Relaxed structures: InAs0.875Sb0.125/In0.4375Al0.5625As0.875Sb0.125 on GaSb(001)

Each layer is strained to the substrate's lattice, and an alloy is one quasirandom cell.

Bulk In0.4375Al0.5625As0.875Sb0.125, strained in its (001) plane (9 Al, 14 As, 7 In and 2 Sb atoms), relaxed in r2SCAN+rVV10:
32
Lattice="8.6394 0 0 0 8.6394 0 0 0 11.3549" pbc="T T T"
In 4.299 -0.001 0.625
Al 4.357 4.322 0.702
In 8.593 4.338 0.724
In 0.034 8.618 0.655
As 2.283 4.406 2.074
As 6.344 4.305 2.205
As 2.187 8.558 2.184
Sb 6.468 0.021 2.331
Al 2.305 6.45 3.511
In 2.206 2.199 3.592
Al 6.336 6.345 3.61
Al 6.438 2.303 3.688
Sb 0.013 6.364 4.906
As 8.551 2.288 4.989
As 4.312 6.462 5.04
As 4.412 2.175 5.112
In 8.576 0.068 6.43
Al 4.347 4.321 6.396
Al 4.364 8.635 6.393
Al 8.604 4.242 6.466
As 2.172 4.294 7.61
As 2.272 0.015 7.717
As 6.46 4.313 7.81
As 6.348 0.004 7.918
In 2.197 6.429 9.142
In 2.21 2.204 9.182
Al 6.436 2.191 9.204
Al 6.448 6.446 9.177
As 8.556 2.173 10.534
As 8.549 6.462 10.498
As 4.413 2.287 10.641
As 4.42 6.354 10.611

A superlattice of the two layers (13 Al, 41 As, 35 In and 7 Sb atoms), relaxed in r2SCAN:
96
Lattice="8.6394 0 0 0 8.6394 0 0 0 35.5665" pbc="T T T"
In 4.205 4.341 0.779
In 4.322 8.623 0.817
In 8.623 0.056 0.864
In 0.121 4.249 0.873
As 2.169 0.013 2.361
As 2.192 4.308 2.449
Sb 6.455 4.336 2.394
As 6.459 8.637 2.383
In 2.198 2.133 3.933
In 2.159 6.506 3.917
In 6.442 2.078 3.986
In 6.48 6.576 4.012
As 0.012 2.144 5.414
As 4.307 2.14 5.516
As 0.023 6.5 5.478
As 4.297 6.501 5.486
In 0.004 4.293 6.943
In 0.012 0.032 6.969
In 4.32 4.329 7
In 4.31 8.632 7.029
As 2.137 0.023 8.496
As 6.505 0.02 8.495
As 2.137 4.301 8.499
As 6.506 4.302 8.495
In 2.154 2.145 10.041
In 2.074 6.497 9.961
In 6.578 6.485 9.976
In 6.49 2.156 10.054
As 0.013 2.129 11.575
As 4.311 2.124 11.559
As 0.016 6.522 11.582
Sb 4.317 6.505 11.578
In 0.074 4.323 13.023
In 4.24 4.215 13.119
In 0.007 0.013 13.175
In 4.322 0.094 13.238
As 2.129 4.305 14.647
As 2.155 0.024 14.738
As 6.492 0.041 14.743
Sb 6.507 4.298 14.693
In 2.139 2.207 16.229
In 2.184 6.444 16.19
In 6.459 6.558 16.29
In 6.504 2.103 16.374
As 0.03 6.48 17.721
As 0.053 2.162 17.831
As 4.273 2.276 17.792
As 4.295 6.385 17.793
In 4.225 0.017 19.173
Al 4.313 4.323 19.202
In 8.634 4.361 19.295
In 0.111 8.6 19.262
As 6.328 4.308 20.688
As 2.303 4.415 20.655
Sb 6.453 0.021 20.814
As 2.205 8.556 20.827
Al 6.323 6.346 22.106
Al 2.321 6.439 22.097
In 2.211 2.215 22.167
Al 6.43 2.304 22.183
Sb 8.633 6.358 23.422
As 8.531 2.292 23.507
As 4.432 2.177 23.643
As 4.335 6.457 23.584
In 8.564 0.066 24.941
Al 4.358 4.317 24.921
Al 4.373 8.636 24.917
Al 8.592 4.241 24.982
As 2.17 4.292 26.112
As 2.27 0.015 26.223
As 6.461 4.309 26.324
As 6.347 0.002 26.44
In 2.201 6.425 27.646
In 2.21 2.204 27.687
Al 6.434 2.195 27.707
Al 6.445 6.437 27.678
As 8.547 2.174 29.025
As 8.542 6.453 28.983
As 4.419 2.295 29.142
As 4.427 6.338 29.113
In 0.005 8.611 30.48
In 4.321 8.636 30.453
Al 4.365 4.318 30.577
In 8.584 4.335 30.565
As 2.265 4.395 31.913
As 2.179 8.548 31.948
As 6.364 4.298 32.086
Sb 6.467 0.012 32.191
Al 2.273 6.472 33.292
In 2.174 2.153 33.376
Al 6.351 6.341 33.487
Al 6.458 2.289 33.565
As 8.586 2.18 34.849
Sb 0.048 6.447 34.768
As 4.254 6.477 34.789
As 4.365 2.166 34.879
